Relaxed crystal structures

Ca3Ag2In9 (Immm), relaxed in r2SCAN:
{"group": "Immm", "cell": {"a": 4.733, "b": 10.721, "c": 13.761}, "sites": [["Ca", "2a", 0, 0, 0], ["Ca", "4i", 0, 0, 0.3001], ["Ag", "4h", 0, 0.1736, 0.5], ["In", "2d", 0.5, 0, 0.5], ["In", "8l", 0, 0.287, 0.1426], ["In", "8l", 0, 0.3676, 0.3516]]}

Y3Ag3Al8 (Immm), relaxed in r2SCAN:
{"group": "Immm", "cell": {"a": 4.387, "b": 9.695, "c": 12.72}, "sites": [["Y", "2a", 0, 0, 0], ["Y", "4i", 0, 0, 0.2976], ["Ag", "2d", 0.5, 0, 0.5], ["Ag", "4h", 0, 0.1988, 0.5], ["Al", "8l", 0, 0.2836, 0.1344], ["Al", "8l", 0, 0.366, 0.3407]]}

AgRhTe4 (P2/m), relaxed in r2SCAN:
{"group": "P2/m", "cell": {"a": 5.3, "b": 4.084, "c": 7.524, "beta": 88.99}, "sites": [["Ag", "1a", 0, 0, 0], ["Rh", "1f", 0, 0.5, 0.5], ["Te", "2m", 0.2817, 0, 0.6149], ["Te", "2n", 0.2258, 0.5, 0.1816]]}

DyAgHg (P63/mmc), relaxed in r2SCAN:
{"group": "P6_3/mmc", "cell": {"a": 4.81, "c": 6.689}, "sites": [["Dy", "2a", 0, 0, 0], ["Ag", "2c", "1/3", "2/3", 0.25], ["Hg", "2d", "1/3", "2/3", 0.75]]}

Ti4AgCdC2 (P-6m2), relaxed in r2SCAN:
{"group": "P-6m2", "cell": {"a": 3.065, "c": 14.265}, "sites": [["Ag", "1c", "1/3", "2/3", 0], ["Cd", "1f", "2/3", "1/3", 0.5], ["C", "2g", 0, 0, 0.2459], ["Ti", "2h", "1/3", "2/3", 0.3254], ["Ti", "2i", "2/3", "1/3", 0.1653]]}

Ba3Ag3In (Cmcm), relaxed in r2SCAN:
{"group": "Cmcm", "cell": {"a": 4.864, "b": 12.031, "c": 15.789}, "sites": [["Ba", "4c", 0, -0.0023, 0.25], ["Ba", "8f", 0, 0.2834, 0.0998], ["Ag", "4c", 0, 0.6952, 0.25], ["Ag", "8f", 0, 0.4301, 0.5921], ["In", "4a", 0, 0, 0]]}

Ba3AgCd2In (Cmcm), relaxed in r2SCAN:
{"group": "Cmcm", "cell": {"a": 4.93, "b": 12.324, "c": 16.224}, "sites": [["Ba", "4c", 0, -0.0066, 0.25], ["Ba", "8f", 0, 0.2763, 0.1041], ["Ag", "4c", 0, 0.6889, 0.25], ["Cd", "8f", 0, 0.434, 0.5912], ["In", "4a", 0, 0, 0]]}

AgCdTe4 (P21/c), relaxed in r2SCAN:
{"group": "P2_1/c", "cell": {"a": 7.097, "b": 7.128, "c": 7.151, "beta": 89.52}, "sites": [["Cd", "2a", 0, 0, 0], ["Ag", "2d", 0.5, 0, 0.5], ["Te", "4e", 0.3988, 0.3834, 0.3878], ["Te", "4e", 0.8792, 0.1039, 0.6079]]}

DyAgHg (P63/mmc), no spin, relaxed in r2SCAN:
{"group": "P6_3/mmc", "cell": {"a": 4.806, "c": 6.707}, "sites": [["Dy", "2a", 0, 0, 0], ["Ag", "2c", "1/3", "2/3", 0.25], ["Hg", "2d", "1/3", "2/3", 0.75]]}
